Relaxed surfaces of Ca2TiPt7P3 (I-4m2)

Miller indices refer to the conventional cell with roughly a = 4.1 Å, c = 27.2 Å. A slab's termination, or an adsorbate's site, needn't be the most stable one. Unless it was free, the lattice is the bulk crystal's, which may come from another functional.

A (116) slab (6 Ca, 9 P, 21 Pt and 3 Ti atoms), relaxed in RPBE with the first 13 atoms held:
39
Lattice="5.7717 0 0 0 16.1858 0 0 0 21.2004" pbc="T T F"
P 2.886 12.833 9.948
Pt 2.886 2.136 10.007
Pt 1.443 10.871 10.414
Pt 4.329 10.895 10.429
P 4.329 0.375 10.6
Ca 0 3.074 10.601
Pt 0 8.468 10.6
Ti 2.886 8.468 10.6
Ca 0 13.862 10.599
Pt 4.329 6.04 10.771
Pt 1.443 6.065 10.787
Pt 2.886 14.8 11.193
P 2.886 4.102 11.252
P 5.735 14.279 7.565
Pt 0.246 3.867 7.739
P 1.418 1.913 8.116
Ca 2.994 4.759 8.116
Pt 1.392 12.5 8.119
Pt 4.347 12.462 8.079
Ca 2.883 15.432 8.1
Pt 2.867 9.996 8.217
Ti 5.76 10.007 8.323
Pt 1.489 7.692 8.365
Pt 4.277 7.72 8.354
Pt 5.744 0.147 8.678
P 5.755 5.887 8.723
Pt 5.744 0.603 12.523
P 5.755 11.049 12.477
Pt 1.489 9.243 12.835
Pt 4.277 9.216 12.846
Ti 5.76 6.929 12.878
Pt 2.867 6.94 12.983
Ca 2.883 1.504 13.1
Pt 1.392 4.435 13.081
Pt 4.347 4.474 13.122
Ca 2.994 12.177 13.084
P 1.418 15.022 13.084
Pt 0.246 13.068 13.461
P 5.735 2.657 13.635

A (116) slab (6 Ca, 9 P, 21 Pt and 3 Ti atoms), relaxed in RPBE with the first 22 atoms held:
39
Lattice="5.7717 0 0 0 16.1858 0 0 0 21.2004" pbc="T T F"
P 5.735 14.279 6.315
Pt 0.246 3.867 6.489
Pt 4.347 12.462 6.829
P 1.418 1.913 6.866
Ca 2.994 4.759 6.866
Pt 1.392 12.5 6.869
Ca 2.883 15.432 6.85
Pt 2.867 9.996 6.967
Pt 1.489 7.692 7.115
Pt 4.277 7.72 7.104
Ti 5.76 10.007 7.073
Pt 5.744 0.147 7.428
P 5.755 5.887 7.473
P 2.886 12.833 8.698
Pt 2.886 2.136 8.757
Pt 1.443 10.871 9.164
Pt 4.329 10.895 9.179
Ca 0 13.862 9.349
P 4.329 0.375 9.35
Ca 0 3.074 9.351
Pt 0 8.468 9.35
Ti 2.886 8.468 9.35
Pt 1.438 6.039 9.443
Pt 4.337 6.017 9.449
P 2.895 4.113 9.965
Pt 2.886 14.772 10.044
P 5.751 11.039 11.23
Pt 5.732 0.596 11.279
Ti 5.768 6.912 11.583
Pt 1.488 9.234 11.579
Pt 4.277 9.198 11.591
Pt 2.855 6.924 11.674
Ca 2.876 1.511 11.844
Pt 1.393 4.441 11.789
Pt 4.351 4.482 11.838
Ca 2.985 12.153 11.851
P 1.387 15.012 11.872
Pt 0.231 13.05 12.236
P 5.736 2.663 12.377

A (116) slab with CO added as an adsorbate (1 C, 6 Ca, 1 O, 9 P, 21 Pt and 3 Ti atoms), relaxed in RPBE with the first 22 atoms held:
41
Lattice="5.7717 0 0 0 16.1858 0 0 0 21.2004" pbc="T T F"
P 5.735 14.279 6.315
Pt 0.246 3.867 6.489
Pt 4.347 12.462 6.829
P 1.418 1.913 6.866
Ca 2.994 4.759 6.866
Pt 1.392 12.5 6.869
Ca 2.883 15.432 6.85
Pt 2.867 9.996 6.967
Pt 1.489 7.692 7.115
Pt 4.277 7.72 7.104
Ti 5.76 10.007 7.073
Pt 5.744 0.147 7.428
P 5.755 5.887 7.473
P 2.886 12.833 8.698
Pt 2.886 2.136 8.757
Pt 1.443 10.871 9.164
Pt 4.329 10.895 9.179
Ca 0 13.862 9.349
P 4.329 0.375 9.35
Ca 0 3.074 9.351
Pt 0 8.468 9.35
Ti 2.886 8.468 9.35
Pt 1.464 6.089 9.523
Pt 4.325 6.056 9.507
P 2.901 4.109 9.988
Pt 2.89 14.77 10.042
P 5.752 11.01 11.219
Pt 5.733 0.534 11.259
Ti 5.764 6.883 11.612
Pt 1.477 9.2 11.573
Pt 4.273 9.175 11.582
Ca 2.875 1.46 11.845
Pt 1.395 4.349 11.826
Ca 3.006 12.165 11.844
Pt 4.367 4.4 11.87
P 1.405 14.975 11.893
Pt 2.855 6.812 11.965
Pt 0.252 13.009 12.233
P 5.735 2.58 12.365
C 2.906 6.743 13.836
O 2.922 6.774 14.997

A (116) slab with CO added as an adsorbate (1 C, 6 Ca, 1 O, 9 P, 21 Pt and 3 Ti atoms), relaxed in RPBE with the first 22 atoms held:
41
Lattice="5.7717 0 0 0 16.1858 0 0 0 21.2004" pbc="T T F"
P 5.735 14.279 6.315
Pt 0.246 3.867 6.489
Pt 4.347 12.462 6.829
P 1.418 1.913 6.866
Ca 2.994 4.759 6.866
Pt 1.392 12.5 6.869
Ca 2.883 15.432 6.85
Pt 2.867 9.996 6.967
Pt 1.489 7.692 7.115
Pt 4.277 7.72 7.104
Ti 5.76 10.007 7.073
Pt 5.744 0.147 7.428
P 5.755 5.887 7.473
P 2.886 12.833 8.698
Pt 2.886 2.136 8.757
Pt 1.443 10.871 9.164
Pt 4.329 10.895 9.179
Ca 0 13.862 9.349
P 4.329 0.375 9.35
Ca 0 3.074 9.351
Pt 0 8.468 9.35
Ti 2.886 8.468 9.35
Pt 1.44 6.04 9.432
Pt 4.329 6.025 9.442
P 2.897 4.098 9.967
Pt 2.878 14.789 10.03
P 5.742 11.119 11.22
Pt 5.727 0.609 11.276
Pt 2.845 6.89 11.648
Ti 5.767 6.856 11.582
Pt 1.45 9.259 11.637
Pt 4.296 9.213 11.652
Pt 1.387 4.443 11.784
Pt 4.354 4.492 11.839
Ca 2.995 12.306 11.847
Ca 2.881 1.525 11.866
P 1.431 15.08 11.894
Pt 0.204 13.147 12.187
P 5.728 2.668 12.395
C 2.862 9.567 13.082
O 2.877 9.892 14.23

A (116) slab with CO added as an adsorbate (1 C, 6 Ca, 1 O, 9 P, 21 Pt and 3 Ti atoms), relaxed in RPBE with the first 22 atoms held:
41
Lattice="5.7717 0 0 0 16.1858 0 0 0 21.2004" pbc="T T F"
P 5.735 14.279 6.315
Pt 0.246 3.867 6.489
Pt 4.347 12.462 6.829
P 1.418 1.913 6.866
Ca 2.994 4.759 6.866
Pt 1.392 12.5 6.869
Ca 2.883 15.432 6.85
Pt 2.867 9.996 6.967
Pt 1.489 7.692 7.115
Pt 4.277 7.72 7.104
Ti 5.76 10.007 7.073
Pt 5.744 0.147 7.428
P 5.755 5.887 7.473
P 2.886 12.833 8.698
Pt 2.886 2.136 8.757
Pt 1.443 10.871 9.164
Pt 4.329 10.895 9.179
Ca 0 13.862 9.349
P 4.329 0.375 9.35
Ca 0 3.074 9.351
Pt 0 8.468 9.35
Ti 2.886 8.468 9.35
Pt 4.346 6.03 9.458
Pt 1.474 6.084 9.478
P 2.92 4.107 9.972
Pt 2.885 14.778 10.039
P 5.749 11.08 11.228
Pt 5.742 0.59 11.262
Pt 1.466 9.264 11.544
Ti 0.084 6.823 11.599
Pt 4.319 9.22 11.672
Pt 1.442 4.425 11.817
Pt 2.856 6.899 11.806
Ca 2.996 12.222 11.844
Ca 2.899 1.503 11.864
Pt 4.39 4.47 11.857
P 1.418 15.035 11.89
Pt 0.239 13.086 12.231
P 5.762 2.653 12.373
C 3.697 8.036 13.249
O 3.782 8.097 14.431
